Relaxed structures from a DFT study of one impact of a neutral 50 eV Ar atom on bare Si(100), with buckled dimers (p(2×2)); incident along the normal, aimed at a point 0.1 Å from the highest Si atom, on a line that passes 0.10 Å from Si at the top and 1.82 Å from Si 1.4 Å below the top

They can include metastable forms, forms that only their symmetry keeps from distorting, and reference structures, such as a clean host or a free molecule. Many lattices were held, and may come from another functional. Learned potentials proposed many of the starting structures, and made any amorphous part.

A slab after an impact (32 H and 144 Si atoms), relaxed in r2SCAN with the first 64 atoms held:
176
Lattice="10.8715 10.8715 0 -10.8715 10.8715 0 0 0 25.9" pbc="T T F"
H -1.903 3.509 2
H 3.515 3.532 2.007
H -0.791 4.62 2
H 4.622 4.638 2.007
H -4.622 6.233 2.007
H 0.791 6.251 2
H -3.515 7.339 2.007
H 1.903 7.362 2
H -7.338 8.945 2
H 3.533 8.945 2
H -1.92 8.968 2.007
H 8.951 8.968 2.007
H -6.227 10.056 2
H -0.814 10.074 2.007
H 4.644 10.056 2
H 10.057 10.074 2.007
H -10.057 11.669 2.007
H -4.644 11.687 2
H 0.814 11.669 2.007
H 6.227 11.687 2
H -8.951 12.775 2.007
H -3.533 12.798 2
H 1.92 12.775 2.007
H 7.338 12.798 2
H -1.903 14.381 2
H 3.515 14.404 2.007
H -0.791 15.492 2
H 4.621 15.51 2.007
H -4.622 17.105 2.007
H 0.791 17.123 2
H -3.515 18.211 2.007
H 1.903 18.234 2
Si 0 0 2.928
Si -2.718 2.718 2.928
Si 2.718 2.718 2.928
Si -5.436 5.436 2.928
Si 0 5.436 2.928
Si 5.436 5.436 2.928
Si -8.154 8.154 2.928
Si -2.718 8.154 2.928
Si 2.718 8.154 2.928
Si 8.154 8.154 2.928
Si -5.436 10.872 2.928
Si 0 10.872 2.928
Si 5.436 10.872 2.928
Si -2.718 13.589 2.928
Si 2.718 13.589 2.928
Si 0 16.307 2.928
Si -1.359 1.359 4.287
Si -4.077 4.077 4.287
Si 1.359 4.077 4.287
Si -6.795 6.795 4.287
Si -1.359 6.795 4.287
Si 4.077 6.795 4.287
Si -9.513 9.513 4.287
Si -4.077 9.513 4.287
Si 1.359 9.513 4.287
Si 6.795 9.513 4.287
Si -6.795 12.231 4.287
Si -1.359 12.231 4.287
Si 4.077 12.231 4.287
Si -4.077 14.948 4.287
Si 1.359 14.948 4.287
Si -1.359 17.666 4.287
Si -2.72 5.441 5.622
Si -0.015 8.16 5.62
Si -8.151 10.872 5.625
Si 2.72 10.871 5.629
Si -5.439 13.585 5.628
Si 5.448 13.575 5.633
Si -0.002 2.722 5.656
Si 2.711 5.438 5.656
Si -5.425 8.147 5.661
Si 5.429 8.159 5.657
Si -2.719 10.874 5.669
Si 8.158 10.871 5.658
Si 0 13.541 5.69
Si -2.76 16.305 5.666
Si 2.778 16.297 5.69
Si 0.011 19.065 5.665
Si -0.004 16.331 5.903
Si -1.378 4.103 6.988
Si -4.053 6.772 7.007
Si 1.309 6.805 6.978
Si 6.79 6.805 7.036
Si -1.351 9.492 7.004
Si 4.055 9.525 7.007
Si 9.513 9.513 7.036
Si -6.781 9.551 6.979
Si -9.489 12.214 6.981
Si 1.395 12.19 7.042
Si 6.783 12.227 7.02
Si -4.103 12.256 7.008
Si -6.797 14.913 6.985
Si 4.122 14.896 7.045
Si -1.461 14.871 7.1
Si 1.463 17.775 7.094
Si -2.726 2.744 8.341
Si 2.637 8.188 8.311
Si -10.791 10.83 8.343
Si -5.415 16.239 8.334
Si -5.381 5.395 8.381
Si -0.056 5.474 8.358
Si -2.698 8.128 8.361
Si 0 10.841 8.374
Si -5.46 10.909 8.368
Si 5.397 10.89 8.382
Si 2.752 13.547 8.389
Si -8.145 13.56 8.359
Si -2.714 19.026 8.391
Si -8.037 8.254 8.451
Si -2.832 13.559 8.491
Si -0.004 16.331 8.476
Si 3.946 6.678 9.491
Si -1.284 1.38 9.563
Si 1.315 4.063 9.614
Si -4.073 9.52 9.625
Si -6.736 6.77 9.681
Si 6.733 9.49 9.701
Si -1.358 12.218 9.685
Si 1.391 14.923 9.692
Si -1.381 6.802 9.821
Si -9.45 9.547 9.822
Si 1.333 9.494 9.803
Si 4.068 12.209 9.836
Si -6.796 12.258 9.8
Si 6.819 14.903 9.823
Si -1.372 17.739 9.83
Si -4.094 15.018 9.876
Si 5.241 8.04 10.791
Si 8.177 10.921 10.845
Si 2.629 5.433 10.911
Si 0.001 2.697 10.965
Si -5.396 8.169 10.96
Si -2.743 10.864 10.962
Si -0.05 13.622 10.978
Si 2.738 16.321 10.971
Si -2.723 5.421 11.216
Si -0.01 8.142 11.22
Si -8.1 10.886 11.233
Si 2.681 10.858 11.199
Si -5.424 13.586 11.209
Si 5.438 13.56 11.215
Si 0.081 19.034 11.193
Si -2.734 16.422 11.26
Si 9.805 9.956 12.181
Si 4.008 4.169 12.39
Si 6.68 7.125 12.44
Si 3.994 9.28 12.396
Si 6.292 9.657 12.448
Si 6.888 12.083 12.428
Si 1.203 12.253 12.445
Si 1.253 1.352 12.472
Si -1.227 4.08 12.497
Si 1.43 6.707 12.458
Si -4.201 6.796 12.469
Si -6.618 9.507 12.465
Si -1.364 9.659 12.454
Si -4.086 12.083 12.466
Si -1.244 15.006 12.484
Si 4.092 15.078 12.467
Si 1.384 17.524 12.478
Si -1.936 1.978 13.068
Si 1.919 3.483 13.143
Si 4.604 6.329 13.088
Si -7.43 7.454 13.099
Si -3.413 8.859 13.111
Si -2.045 12.933 13.086
Si 2.015 14.306 13.083
Si 0.419 5.073 13.882
Si -5.884 5.896 13.885
Si 2.995 7.753 13.915
Si -4.969 10.412 13.92
Si -0.493 11.375 13.851
Si 0.468 15.853 13.902
Si 10.467 11.274 13.957
